Relaxed surfaces of SmCrTeO6 (P-31c)

Miller indices refer to the conventional cell with roughly a = 5.2 Å, c = 10.1 Å. A slab's termination, or an adsorbate's site, needn't be the most stable one. Unless it was free, the lattice is the bulk crystal's, which may come from another functional.

A (10-12) slab (8 Cr, 48 O, 8 Sm and 8 Te atoms), relaxed in r2SCAN:
72
Lattice="5.1404 0 0 0.0004 13.3967 0 0 0 27.7852" pbc="T T F"
O 1.546 2.985 7.74
O 4.148 9.744 7.783
O 0.695 0.34 7.977
O 3.287 7.019 8.019
Cr 2.659 8.681 8.44
Te 0.116 2.026 8.494
O 4.233 3.687 8.509
O 1.613 10.498 8.597
Sm 4.967 6.015 8.847
O 3.533 1.337 9.014
Sm 2.48 12.574 8.998
O 0.88 8.084 9.131
Cr 2.605 3.074 9.388
Te 0.001 9.801 9.37
O 1.911 4.863 9.836
O 4.465 11.598 9.82
O 3.545 8.932 10.126
O 0.949 2.157 10.175
O 4.224 5.925 11.009
O 1.689 12.669 11.088
O 3.341 3.278 11.232
O 0.709 9.966 11.188
Te 2.611 5.036 11.602
Cr 0.011 11.749 11.655
O 1.72 6.718 11.931
O 4.184 0.074 12.005
Sm 2.539 8.913 12.218
Sm 5.121 2.239 12.356
O 1.04 4.328 12.481
O 3.503 11.061 12.51
Cr 0.048 6.03 12.738
Te 2.594 12.734 12.811
O 1.878 1.092 13.179
O 4.457 7.829 13.17
O 3.548 5.074 13.3
O 0.996 11.828 13.388
O 1.575 8.882 14.397
O 4.163 2.238 14.485
O 0.692 6.221 14.606
O 3.254 12.88 14.615
Cr 2.522 1.283 15.047
Te 5.116 7.976 14.974
O 1.529 2.985 15.304
O 4.208 9.649 15.275
Sm 2.589 5.074 15.43
Sm 0.032 11.796 15.568
O 3.526 7.238 15.78
O 0.85 0.595 15.855
Cr 2.56 8.96 16.13
Te 5.099 2.277 16.183
O 4.369 4.035 16.553
O 1.861 10.744 16.597
O 0.881 8.04 16.697
O 3.486 1.388 16.777
O 1.621 5.155 17.61
O 4.166 11.777 17.66
O 0.658 2.449 17.95
O 3.245 9.111 17.965
Cr 5.105 4.239 18.397
Te 2.569 10.909 18.415
O 1.691 12.626 18.654
O 4.177 5.976 18.771
Sm 0.09 8.135 18.787
Sm 2.743 1.297 18.938
O 0.957 10.211 19.188
O 3.477 3.626 19.276
Te 2.453 5.287 19.292
Cr 5.051 12.029 19.345
O 4.423 0.294 19.766
O 1.875 6.973 19.809
O 1.024 4.328 20.045
O 3.563 10.965 20.002

A (10-12) slab with OH added as an adsorbate (8 Cr, 1 H, 49 O, 8 Sm and 8 Te atoms, net moment 1 μB), relaxed in r2SCAN with the first 52 atoms held:
74
Lattice="5.1404 0 0 0.0004 13.3967 0 0 0 27.7852" pbc="T T F"
O 1.546 2.985 6.49
O 4.148 9.744 6.533
O 0.695 0.34 6.727
O 3.287 7.019 6.769
Te 0.116 2.026 7.244
Cr 2.659 8.681 7.19
O 4.233 3.687 7.259
O 1.613 10.498 7.347
Sm 4.967 6.015 7.597
Sm 2.48 12.574 7.748
O 3.533 1.337 7.764
O 0.88 8.084 7.881
Cr 2.605 3.074 8.138
Te 0.001 9.801 8.12
O 1.911 4.863 8.586
O 4.465 11.598 8.57
O 0.949 2.157 8.925
O 3.545 8.932 8.876
O 4.224 5.925 9.759
O 1.689 12.669 9.838
O 0.709 9.966 9.938
O 3.341 3.278 9.982
Te 2.611 5.036 10.352
Cr 0.011 11.749 10.405
O 1.72 6.718 10.681
O 4.184 0.074 10.755
Sm 2.539 8.913 10.968
Sm 5.121 2.239 11.106
O 1.04 4.328 11.231
O 3.503 11.061 11.26
Cr 0.048 6.03 11.488
Te 2.594 12.734 11.561
O 1.878 1.092 11.929
O 4.457 7.829 11.92
O 3.548 5.074 12.05
O 0.996 11.828 12.138
O 1.575 8.882 13.147
O 4.163 2.238 13.235
O 0.692 6.221 13.356
O 3.254 12.88 13.365
Te 5.116 7.976 13.724
Cr 2.522 1.283 13.797
O 4.208 9.649 14.025
O 1.529 2.985 14.054
Sm 2.589 5.074 14.18
Sm 0.032 11.796 14.318
O 3.526 7.238 14.53
O 0.85 0.595 14.605
Te 5.099 2.277 14.933
Cr 2.56 8.96 14.88
O 4.369 4.035 15.303
O 1.861 10.744 15.347
O 0.887 8.052 15.434
O 3.485 1.369 15.529
O 1.708 5.096 16.44
O 4.125 11.844 16.437
O 0.678 2.376 16.695
O 3.255 9.152 16.721
Cr 0.038 4.259 17.132
Te 2.531 10.881 17.161
O 4.197 5.945 17.413
O 1.643 12.601 17.479
Sm 2.654 1.485 17.611
Sm 0.099 7.976 17.552
O 3.511 3.534 17.932
O 0.944 10.229 17.961
Cr 4.984 12.097 18.091
Te 2.551 5.268 18.234
O 1.853 6.993 18.448
O 4.461 0.248 18.482
O 3.649 11.022 18.727
O 1.022 4.285 18.787
H 4.223 4.887 19.929
O 3.371 5.352 19.977

A (10-12) slab (8 Cr, 48 O, 8 Sm and 8 Te atoms), relaxed in r2SCAN with the first 52 atoms held:
72
Lattice="5.1404 0 0 0.0004 13.3967 0 0 0 27.7852" pbc="T T F"
O 1.546 2.985 6.49
O 4.148 9.744 6.533
O 0.695 0.34 6.727
O 3.287 7.019 6.769
Te 0.116 2.026 7.244
Cr 2.659 8.681 7.19
O 4.233 3.687 7.259
O 1.613 10.498 7.347
Sm 4.967 6.015 7.597
Sm 2.48 12.574 7.748
O 3.533 1.337 7.764
O 0.88 8.084 7.881
Cr 2.605 3.074 8.138
Te 0.001 9.801 8.12
O 1.911 4.863 8.586
O 4.465 11.598 8.57
O 0.949 2.157 8.925
O 3.545 8.932 8.876
O 4.224 5.925 9.759
O 1.689 12.669 9.838
O 0.709 9.966 9.938
O 3.341 3.278 9.982
Te 2.611 5.036 10.352
Cr 0.011 11.749 10.405
O 1.72 6.718 10.681
O 4.184 0.074 10.755
Sm 2.539 8.913 10.968
Sm 5.121 2.239 11.106
O 1.04 4.328 11.231
O 3.503 11.061 11.26
Cr 0.048 6.03 11.488
Te 2.594 12.734 11.561
O 1.878 1.092 11.929
O 4.457 7.829 11.92
O 3.548 5.074 12.05
O 0.996 11.828 12.138
O 1.575 8.882 13.147
O 4.163 2.238 13.235
O 0.692 6.221 13.356
O 3.254 12.88 13.365
Te 5.116 7.976 13.724
Cr 2.522 1.283 13.797
O 4.208 9.649 14.025
O 1.529 2.985 14.054
Sm 2.589 5.074 14.18
Sm 0.032 11.796 14.318
O 3.526 7.238 14.53
O 0.85 0.595 14.605
Te 5.099 2.277 14.933
Cr 2.56 8.96 14.88
O 4.369 4.035 15.303
O 1.861 10.744 15.347
O 0.892 8.043 15.428
O 3.488 1.368 15.53
O 4.124 11.833 16.438
O 1.727 5.107 16.5
O 0.701 2.38 16.671
O 3.246 9.144 16.721
Cr 0.012 4.239 17.177
Te 2.528 10.877 17.164
O 4.272 5.909 17.483
Sm 0.094 7.986 17.53
O 1.639 12.591 17.482
Sm 2.635 1.488 17.618
O 3.583 3.458 17.924
O 0.943 10.221 17.962
Cr 4.982 12.091 18.091
Te 2.502 5.257 18.282
O 4.462 0.235 18.489
O 1.821 7.042 18.505
O 3.647 11.009 18.729
O 0.975 4.121 18.778

A (10-12) slab (8 Cr, 48 O, 8 Sm and 8 Te atoms), relaxed in HSE06+D4 with the first 52 atoms held:
72
Lattice="5.1404 0 0 0.0004 13.3967 0 0 0 27.7852" pbc="T T F"
O 1.546 2.985 6.49
O 4.148 9.744 6.533
O 0.695 0.34 6.727
O 3.287 7.019 6.769
Te 0.116 2.026 7.244
Cr 2.659 8.681 7.19
O 4.233 3.687 7.259
O 1.613 10.498 7.347
Sm 4.967 6.015 7.597
Sm 2.48 12.574 7.748
O 3.533 1.337 7.764
O 0.88 8.084 7.881
Cr 2.605 3.074 8.138
Te 0.001 9.801 8.12
O 1.911 4.863 8.586
O 4.465 11.598 8.57
O 0.949 2.157 8.925
O 3.545 8.932 8.876
O 4.224 5.925 9.759
O 1.689 12.669 9.838
O 0.709 9.966 9.938
O 3.341 3.278 9.982
Te 2.611 5.036 10.352
Cr 0.011 11.749 10.405
O 1.72 6.718 10.681
O 4.184 0.074 10.755
Sm 2.539 8.913 10.968
Sm 5.121 2.239 11.106
O 1.04 4.328 11.231
O 3.503 11.061 11.26
Cr 0.048 6.03 11.488
Te 2.594 12.734 11.561
O 1.878 1.092 11.929
O 4.457 7.829 11.92
O 3.548 5.074 12.05
O 0.996 11.828 12.138
O 1.575 8.882 13.147
O 4.163 2.238 13.235
O 0.692 6.221 13.356
O 3.254 12.88 13.365
Te 5.116 7.976 13.724
Cr 2.522 1.283 13.797
O 4.208 9.649 14.025
O 1.529 2.985 14.054
Sm 2.589 5.074 14.18
Sm 0.032 11.796 14.318
O 3.526 7.238 14.53
O 0.85 0.595 14.605
Te 5.099 2.277 14.933
Cr 2.56 8.96 14.88
O 4.369 4.035 15.303
O 1.861 10.744 15.347
O 0.885 8.052 15.416
O 3.497 1.378 15.52
O 4.108 11.83 16.413
O 1.72 5.109 16.454
O 0.693 2.379 16.662
O 3.247 9.164 16.712
Cr 0.008 4.245 17.144
Te 2.524 10.884 17.14
O 1.632 12.585 17.447
O 4.241 5.931 17.452
Sm 0.085 7.988 17.508
Sm 2.635 1.497 17.585
O 3.546 3.483 17.9
O 0.947 10.229 17.93
Cr 4.976 12.093 18.048
Te 2.499 5.259 18.206
O 4.457 0.219 18.442
O 1.815 7.024 18.457
O 3.64 11.022 18.686
O 1.001 4.167 18.756

A (10-12) slab with OH added as an adsorbate (8 Cr, 1 H, 49 O, 8 Sm and 8 Te atoms, net moment 1 μB), relaxed in HSE06+D4 with the first 52 atoms held:
74
Lattice="5.1404 0 0 0.0004 13.3967 0 0 0 27.7852" pbc="T T F"
O 1.546 2.985 6.49
O 4.148 9.744 6.533
O 0.695 0.34 6.727
O 3.287 7.019 6.769
Te 0.116 2.026 7.244
Cr 2.659 8.681 7.19
O 4.233 3.687 7.259
O 1.613 10.498 7.347
Sm 4.967 6.015 7.597
Sm 2.48 12.574 7.748
O 3.533 1.337 7.764
O 0.88 8.084 7.881
Cr 2.605 3.074 8.138
Te 0.001 9.801 8.12
O 1.911 4.863 8.586
O 4.465 11.598 8.57
O 0.949 2.157 8.925
O 3.545 8.932 8.876
O 4.224 5.925 9.759
O 1.689 12.669 9.838
O 0.709 9.966 9.938
O 3.341 3.278 9.982
Te 2.611 5.036 10.352
Cr 0.011 11.749 10.405
O 1.72 6.718 10.681
O 4.184 0.074 10.755
Sm 2.539 8.913 10.968
Sm 5.121 2.239 11.106
O 1.04 4.328 11.231
O 3.503 11.061 11.26
Cr 0.048 6.03 11.488
Te 2.594 12.734 11.561
O 1.878 1.092 11.929
O 4.457 7.829 11.92
O 3.548 5.074 12.05
O 0.996 11.828 12.138
O 1.575 8.882 13.147
O 4.163 2.238 13.235
O 0.692 6.221 13.356
O 3.254 12.88 13.365
Te 5.116 7.976 13.724
Cr 2.522 1.283 13.797
O 4.208 9.649 14.025
O 1.529 2.985 14.054
Sm 2.589 5.074 14.18
Sm 0.032 11.796 14.318
O 3.526 7.238 14.53
O 0.85 0.595 14.605
Te 5.099 2.277 14.933
Cr 2.56 8.96 14.88
O 4.369 4.035 15.303
O 1.861 10.744 15.347
O 0.881 8.058 15.42
O 3.495 1.38 15.521
O 1.705 5.087 16.413
O 4.108 11.839 16.412
O 0.677 2.381 16.678
O 3.252 9.17 16.712
Cr 0.033 4.265 17.109
Te 2.526 10.886 17.138
O 4.184 5.944 17.383
O 1.636 12.592 17.446
Sm 0.086 7.975 17.523
Sm 2.651 1.494 17.581
O 3.499 3.543 17.893
O 0.946 10.237 17.928
Cr 4.978 12.096 18.047
Te 2.544 5.267 18.184
O 4.456 0.23 18.43
O 1.839 6.981 18.386
O 1.029 4.294 18.748
O 3.643 11.033 18.684
H 4.221 4.916 19.868
O 3.36 5.357 19.917

A (10-12) slab with CO added as an adsorbate (1 C, 8 Cr, 49 O, 8 Sm and 8 Te atoms), relaxed in r2SCAN with the first 52 atoms held:
74
Lattice="5.1404 0 0 0.0004 13.3967 0 0 0 27.7852" pbc="T T F"
O 1.546 2.985 6.49
O 4.148 9.744 6.533
O 0.695 0.34 6.727
O 3.287 7.019 6.769
Te 0.116 2.026 7.244
Cr 2.659 8.681 7.19
O 4.233 3.687 7.259
O 1.613 10.498 7.347
Sm 4.967 6.015 7.597
Sm 2.48 12.574 7.748
O 3.533 1.337 7.764
O 0.88 8.084 7.881
Cr 2.605 3.074 8.138
Te 0.001 9.801 8.12
O 1.911 4.863 8.586
O 4.465 11.598 8.57
O 0.949 2.157 8.925
O 3.545 8.932 8.876
O 4.224 5.925 9.759
O 1.689 12.669 9.838
O 0.709 9.966 9.938
O 3.341 3.278 9.982
Te 2.611 5.036 10.352
Cr 0.011 11.749 10.405
O 1.72 6.718 10.681
O 4.184 0.074 10.755
Sm 2.539 8.913 10.968
Sm 5.121 2.239 11.106
O 1.04 4.328 11.231
O 3.503 11.061 11.26
Cr 0.048 6.03 11.488
Te 2.594 12.734 11.561
O 1.878 1.092 11.929
O 4.457 7.829 11.92
O 3.548 5.074 12.05
O 0.996 11.828 12.138
O 1.575 8.882 13.147
O 4.163 2.238 13.235
O 0.692 6.221 13.356
O 3.254 12.88 13.365
Te 5.116 7.976 13.724
Cr 2.522 1.283 13.797
O 4.208 9.649 14.025
O 1.529 2.985 14.054
Sm 2.589 5.074 14.18
Sm 0.032 11.796 14.318
O 3.526 7.238 14.53
O 0.85 0.595 14.605
Te 5.099 2.277 14.933
Cr 2.56 8.96 14.88
O 4.369 4.035 15.303
O 1.861 10.744 15.347
O 0.885 8.035 15.445
O 3.486 1.388 15.52
O 1.616 5.151 16.362
O 4.177 11.789 16.439
O 0.65 2.444 16.703
O 3.256 9.114 16.708
Cr 5.1 4.236 17.149
Te 2.59 10.917 17.154
O 1.676 12.612 17.407
O 4.174 5.97 17.523
Sm 0.09 8.131 17.528
Sm 2.729 1.29 17.663
O 0.977 10.189 17.923
O 3.472 3.62 18.027
Te 2.45 5.281 18.043
Cr 5.087 11.989 18.218
O 4.372 0.277 18.518
O 1.874 6.967 18.565
O 1.019 4.323 18.798
O 3.547 10.932 18.774
C 0.626 12.116 20.157
O 0.9 12.264 21.24

A (10-12) slab with CO added as an adsorbate (1 C, 8 Cr, 49 O, 8 Sm and 8 Te atoms), relaxed in r2SCAN with the first 52 atoms held:
74
Lattice="5.1404 0 0 0.0004 13.3967 0 0 0 27.7852" pbc="T T F"
O 1.546 2.985 6.49
O 4.148 9.744 6.533
O 0.695 0.34 6.727
O 3.287 7.019 6.769
Te 0.116 2.026 7.244
Cr 2.659 8.681 7.19
O 4.233 3.687 7.259
O 1.613 10.498 7.347
Sm 4.967 6.015 7.597
Sm 2.48 12.574 7.748
O 3.533 1.337 7.764
O 0.88 8.084 7.881
Cr 2.605 3.074 8.138
Te 0.001 9.801 8.12
O 1.911 4.863 8.586
O 4.465 11.598 8.57
O 0.949 2.157 8.925
O 3.545 8.932 8.876
O 4.224 5.925 9.759
O 1.689 12.669 9.838
O 0.709 9.966 9.938
O 3.341 3.278 9.982
Te 2.611 5.036 10.352
Cr 0.011 11.749 10.405
O 1.72 6.718 10.681
O 4.184 0.074 10.755
Sm 2.539 8.913 10.968
Sm 5.121 2.239 11.106
O 1.04 4.328 11.231
O 3.503 11.061 11.26
Cr 0.048 6.03 11.488
Te 2.594 12.734 11.561
O 1.878 1.092 11.929
O 4.457 7.829 11.92
O 3.548 5.074 12.05
O 0.996 11.828 12.138
O 1.575 8.882 13.147
O 4.163 2.238 13.235
O 0.692 6.221 13.356
O 3.254 12.88 13.365
Te 5.116 7.976 13.724
Cr 2.522 1.283 13.797
O 4.208 9.649 14.025
O 1.529 2.985 14.054
Sm 2.589 5.074 14.18
Sm 0.032 11.796 14.318
O 3.526 7.238 14.53
O 0.85 0.595 14.605
Te 5.099 2.277 14.933
Cr 2.56 8.96 14.88
O 4.369 4.035 15.303
O 1.861 10.744 15.347
O 0.882 8.04 15.448
O 3.487 1.39 15.521
O 1.618 5.156 16.361
O 4.165 11.782 16.417
O 0.655 2.451 16.704
O 3.246 9.111 16.713
Cr 5.101 4.241 17.144
Te 2.569 10.905 17.165
O 1.688 12.618 17.412
O 4.174 5.979 17.512
Sm 0.087 8.132 17.535
Sm 2.742 1.286 17.711
O 0.956 10.206 17.938
O 3.475 3.633 18.036
Te 2.452 5.292 18.04
Cr 5.052 12.018 18.102
O 4.431 0.28 18.557
O 1.88 6.98 18.559
O 1.013 4.35 18.8
O 3.562 10.954 18.754
C 1.188 1.692 20.008
O 0.577 1.907 20.926

A (10-12) slab (8 Cr, 48 O, 8 Sm and 8 Te atoms), relaxed in HSE06+D4 with the first 52 atoms held:
72
Lattice="5.1404 0 0 0.0004 13.3967 0 0 0 27.7852" pbc="T T F"
O 1.546 2.985 6.49
O 4.148 9.744 6.533
O 0.695 0.34 6.727
O 3.287 7.019 6.769
Te 0.116 2.026 7.244
Cr 2.659 8.681 7.19
O 4.233 3.687 7.259
O 1.613 10.498 7.347
Sm 4.967 6.015 7.597
Sm 2.48 12.574 7.748
O 3.533 1.337 7.764
O 0.88 8.084 7.881
Cr 2.605 3.074 8.138
Te 0.001 9.801 8.12
O 1.911 4.863 8.586
O 4.465 11.598 8.57
O 0.949 2.157 8.925
O 3.545 8.932 8.876
O 4.224 5.925 9.759
O 1.689 12.669 9.838
O 0.709 9.966 9.938
O 3.341 3.278 9.982
Te 2.611 5.036 10.352
Cr 0.011 11.749 10.405
O 1.72 6.718 10.681
O 4.184 0.074 10.755
Sm 2.539 8.913 10.968
Sm 5.121 2.239 11.106
O 1.04 4.328 11.231
O 3.503 11.061 11.26
Cr 0.048 6.03 11.488
Te 2.594 12.734 11.561
O 1.878 1.092 11.929
O 4.457 7.829 11.92
O 3.548 5.074 12.05
O 0.996 11.828 12.138
O 1.575 8.882 13.147
O 4.163 2.238 13.235
O 0.692 6.221 13.356
O 3.254 12.88 13.365
Te 5.116 7.976 13.724
Cr 2.522 1.283 13.797
O 4.208 9.649 14.025
O 1.529 2.985 14.054
Sm 2.589 5.074 14.18
Sm 0.032 11.796 14.318
O 3.526 7.238 14.53
O 0.85 0.595 14.605
Te 5.099 2.277 14.933
Cr 2.56 8.96 14.88
O 4.369 4.035 15.303
O 1.861 10.744 15.347
O 0.876 8.046 15.434
O 3.495 1.398 15.516
O 1.616 5.155 16.328
O 4.15 11.768 16.38
O 0.656 2.455 16.681
O 3.248 9.128 16.703
Cr 5.105 4.245 17.125
Te 2.568 10.911 17.139
O 1.694 12.615 17.379
O 4.167 5.979 17.496
Sm 0.084 8.141 17.513
Sm 2.744 1.29 17.659
O 0.963 10.213 17.9
O 3.464 3.648 17.995
Te 2.455 5.29 17.987
Cr 5.048 12.026 18.054
O 4.417 0.287 18.465
O 1.881 6.964 18.505
O 3.558 10.971 18.713
O 1.042 4.356 18.76

A (10-12) slab with CO added as an adsorbate (1 C, 8 Cr, 49 O, 8 Sm and 8 Te atoms), relaxed in HSE06+D4 with the first 52 atoms held:
74
Lattice="5.1404 0 0 0.0004 13.3967 0 0 0 27.7852" pbc="T T F"
O 1.546 2.985 6.49
O 4.148 9.744 6.533
O 0.695 0.34 6.727
O 3.287 7.019 6.769
Te 0.116 2.026 7.244
Cr 2.659 8.681 7.19
O 4.233 3.687 7.259
O 1.613 10.498 7.347
Sm 4.967 6.015 7.597
Sm 2.48 12.574 7.748
O 3.533 1.337 7.764
O 0.88 8.084 7.881
Cr 2.605 3.074 8.138
Te 0.001 9.801 8.12
O 1.911 4.863 8.586
O 4.465 11.598 8.57
O 0.949 2.157 8.925
O 3.545 8.932 8.876
O 4.224 5.925 9.759
O 1.689 12.669 9.838
O 0.709 9.966 9.938
O 3.341 3.278 9.982
Te 2.611 5.036 10.352
Cr 0.011 11.749 10.405
O 1.72 6.718 10.681
O 4.184 0.074 10.755
Sm 2.539 8.913 10.968
Sm 5.121 2.239 11.106
O 1.04 4.328 11.231
O 3.503 11.061 11.26
Cr 0.048 6.03 11.488
Te 2.594 12.734 11.561
O 1.878 1.092 11.929
O 4.457 7.829 11.92
O 3.548 5.074 12.05
O 0.996 11.828 12.138
O 1.575 8.882 13.147
O 4.163 2.238 13.235
O 0.692 6.221 13.356
O 3.254 12.88 13.365
Te 5.116 7.976 13.724
Cr 2.522 1.283 13.797
O 4.208 9.649 14.025
O 1.529 2.985 14.054
Sm 2.589 5.074 14.18
Sm 0.032 11.796 14.318
O 3.526 7.238 14.53
O 0.85 0.595 14.605
Te 5.099 2.277 14.933
Cr 2.56 8.96 14.88
O 4.369 4.035 15.303
O 1.861 10.744 15.347
O 0.879 8.041 15.431
O 3.495 1.397 15.509
O 1.61 5.151 16.329
O 4.157 11.782 16.406
O 0.646 2.45 16.685
O 3.258 9.13 16.696
Cr 5.098 4.243 17.126
Te 2.584 10.918 17.13
O 1.682 12.605 17.382
O 4.159 5.976 17.496
Sm 0.082 8.137 17.504
Sm 2.737 1.279 17.637
O 0.978 10.192 17.889
O 3.457 3.644 17.997
Te 2.448 5.286 17.988
Cr 5.076 11.988 18.155
O 4.37 0.274 18.485
O 1.877 6.961 18.511
O 3.541 10.94 18.734
O 1.033 4.355 18.764
C 0.652 12.126 20.138
O 0.943 12.292 21.206

A (10-12) slab (8 Cr, 48 O, 8 Sm and 8 Te atoms), relaxed in r2SCAN+rVV10+U:
72
Lattice="5.1346 0 0 0 13.3481 0 0 0 27.7559" pbc="T T F"
O 1.537 2.997 7.74
O 4.144 9.744 7.786
O 0.684 0.359 7.981
O 3.279 7.008 8.022
Cr 2.65 8.675 8.442
Te 0.113 2.044 8.505
O 4.231 3.7 8.506
O 1.608 10.486 8.598
Sm 4.976 6.015 8.829
O 3.529 1.354 9.022
Sm 2.484 12.554 8.984
O 0.873 8.08 9.143
Cr 2.598 3.093 9.394
Te 5.131 9.795 9.375
O 1.906 4.888 9.834
O 4.463 11.595 9.814
O 3.539 8.936 10.132
O 0.945 2.18 10.185
O 4.234 5.944 10.989
O 1.703 12.667 11.074
O 3.343 3.306 11.229
O 0.71 9.965 11.186
Te 2.622 5.066 11.589
Cr 0.02 11.755 11.646
O 1.737 6.747 11.921
O 4.19 0.132 11.998
Sm 2.538 8.937 12.22
Sm 5.118 2.291 12.362
O 1.06 4.36 12.481
O 3.511 11.07 12.51
Cr 0.06 6.059 12.723
Te 2.601 12.741 12.797
O 1.877 1.141 13.159
O 4.452 7.853 13.154
O 3.561 5.096 13.282
O 1.008 11.83 13.375
O 1.559 8.909 14.381
O 4.141 2.294 14.474
O 0.69 6.25 14.597
O 3.25 12.885 14.602
Cr 2.507 1.332 15.033
Te 5.101 7.998 14.959
O 4.191 9.669 15.246
O 1.507 3.031 15.275
Sm 2.584 5.1 15.394
Sm 0.029 11.802 15.535
O 0.83 0.643 15.835
O 3.512 7.259 15.758
Cr 2.547 8.983 16.11
Te 5.08 2.324 16.167
O 4.359 4.084 16.527
O 1.858 10.773 16.57
O 0.865 8.072 16.682
O 3.468 1.447 16.767
O 1.622 5.21 17.571
O 4.163 11.803 17.624
O 0.661 2.502 17.922
O 3.239 9.144 17.942
Cr 5.104 4.298 18.362
Te 2.571 10.943 18.381
O 1.695 12.659 18.613
O 4.173 6.037 18.734
Sm 0.083 8.185 18.772
Sm 2.726 1.376 18.927
O 0.959 10.253 19.158
O 3.471 3.69 19.25
Te 2.454 5.347 19.251
Cr 5.051 12.064 19.314
O 4.423 0.383 19.734
O 1.883 7.031 19.775
O 1.031 4.394 20.016
O 3.557 10.995 19.97

A (10-13) slab (16 Cr, 96 O, 16 Sm and 16 Te atoms), relaxed in r2SCAN+rVV10+U with the first 56 atoms held:
144
Lattice="10.2692 0 0 -2.5673 16.6444 0 0 0 25.8714" pbc="T T F"
Sm 0 5.953 10.93
Sm 5.135 5.953 10.93
O -0.973 8.088 11.102
O 4.162 8.088 11.102
O 0.688 11.677 11.102
O 5.823 11.677 11.102
Cr 0 9.817 11.151
Cr 5.135 9.817 11.151
O 3.474 2.862 11.47
O 8.608 2.862 11.47
O -0.973 15.614 11.696
O 4.162 15.614 11.696
O 1.879 6.83 12.041
O 7.014 6.83 12.041
Te 2.567 8.629 12.038
Te 7.702 8.629 12.038
O 3.474 10.327 12.11
O 8.608 10.327 12.11
Sm 2.567 12.493 12.259
Sm 7.702 12.493 12.259
O 1.661 14.659 12.409
O 6.796 14.659 12.409
O 0.688 1.512 12.478
O 5.823 1.512 12.478
Te 2.567 16.357 12.481
Te 7.702 16.357 12.481
O 0.973 9.372 12.823
O 6.107 9.372 12.823
O 4.228 5.479 13.049
O 9.363 5.479 13.049
O 3.54 0.254 13.417
O 8.675 0.254 13.417
O -0.688 13.308 13.416
O 4.446 13.308 13.416
Cr 0 15.169 13.367
Cr 5.135 15.169 13.367
Sm 2.567 2.389 13.589
Sm 7.702 2.389 13.589
O 1.595 4.524 13.762
O 6.729 4.524 13.762
Cr 2.567 6.253 13.811
Cr 7.702 6.253 13.811
O 3.256 8.114 13.762
O 8.39 8.114 13.762
O -1.661 15.943 14.13
O 3.474 15.943 14.13
O 1.595 12.05 14.355
O 6.729 12.05 14.355
O 4.446 3.266 14.7
O 9.581 3.266 14.7
Te 0 5.065 14.697
Te 5.135 5.065 14.697
O 0.906 6.763 14.769
O 6.041 6.763 14.769
Sm 0 8.929 14.919
Sm 5.135 8.929 14.919
O 3.164 7.343 7.806
O 8.299 7.343 7.807
O -0.942 12.504 7.756
O 4.192 12.504 7.756
O 2.057 4.141 8.069
O 7.192 4.141 8.069
Cr 2.307 5.932 8.426
Cr 7.442 5.932 8.426
O 1.682 11.567 8.414
O 6.816 11.567 8.413
Sm 2.703 9.375 8.48
Sm 7.838 9.376 8.48
O -1.787 15.077 8.5
O 3.347 15.077 8.5
Cr 2.771 13.449 8.576
Cr 7.905 13.449 8.576
O 4.156 2.523 9.04
O 9.29 2.523 9.04
O 0.861 6.597 8.956
O 5.995 6.597 8.956
O -0.585 10.298 9.332
O 4.549 10.298 9.332
Te 0.104 12.157 9.305
Te 5.239 12.157 9.306
O 0.982 13.88 9.339
O 6.116 13.88 9.339
O 1.655 1.592 9.665
O 6.79 1.592 9.665
Te 2.595 3.305 9.742
Te 7.73 3.305 9.742
Sm -0.117 16.066 9.672
Sm 5.018 16.066 9.672
O 3.193 5.223 9.931
O 8.327 5.223 9.931
O -1.515 12.873 10.167
O 3.62 12.874 10.167
O 1.667 9.058 10.394
O 6.802 9.058 10.394
O 4.453 0.191 10.743
O 9.588 0.191 10.743
Cr -0.017 2.104 10.654
Cr 5.117 2.104 10.654
O 0.977 3.819 10.691
O 6.111 3.819 10.691
O -0.971 11.124 15.065
O 4.164 11.124 15.065
O 0.687 14.633 15.108
O 5.822 14.633 15.108
Te 0.039 12.791 15.164
Te 5.174 12.791 15.164
O 3.529 5.808 15.471
O 8.663 5.808 15.471
O 1.704 1.954 15.722
O 6.839 1.954 15.722
O -1.559 13.359 16.08
O 3.576 13.359 16.08
O 1.838 9.721 16.22
O 6.973 9.721 16.22
Cr 2.625 11.594 16.198
Cr 7.76 11.594 16.198
Sm 2.634 15.442 16.164
Sm 7.769 15.442 16.164
O 4.207 0.912 16.525
O 9.342 0.912 16.525
Cr 0.007 2.65 16.533
Cr 5.141 2.65 16.533
O 0.589 4.583 16.463
O 5.724 4.583 16.463
O 1.037 12.492 16.746
O 6.172 12.492 16.746
O -0.883 8.571 16.979
O 4.252 8.571 16.979
Te 2.506 1.439 17.392
Te 7.641 1.439 17.392
Sm 2.507 5.223 17.358
Sm 7.641 5.223 17.358
O -0.76 16.332 17.356
O 4.375 16.332 17.356
O 3.555 3.169 17.511
O 8.69 3.169 17.511
O 3.306 11.199 17.678
O 8.441 11.199 17.678
O 2.011 7.239 17.847
O 7.145 7.239 17.847
Te 2.687 9.052 17.845
Te 7.822 9.052 17.845
O 1.024 2.434 18.152
O 6.159 2.434 18.152
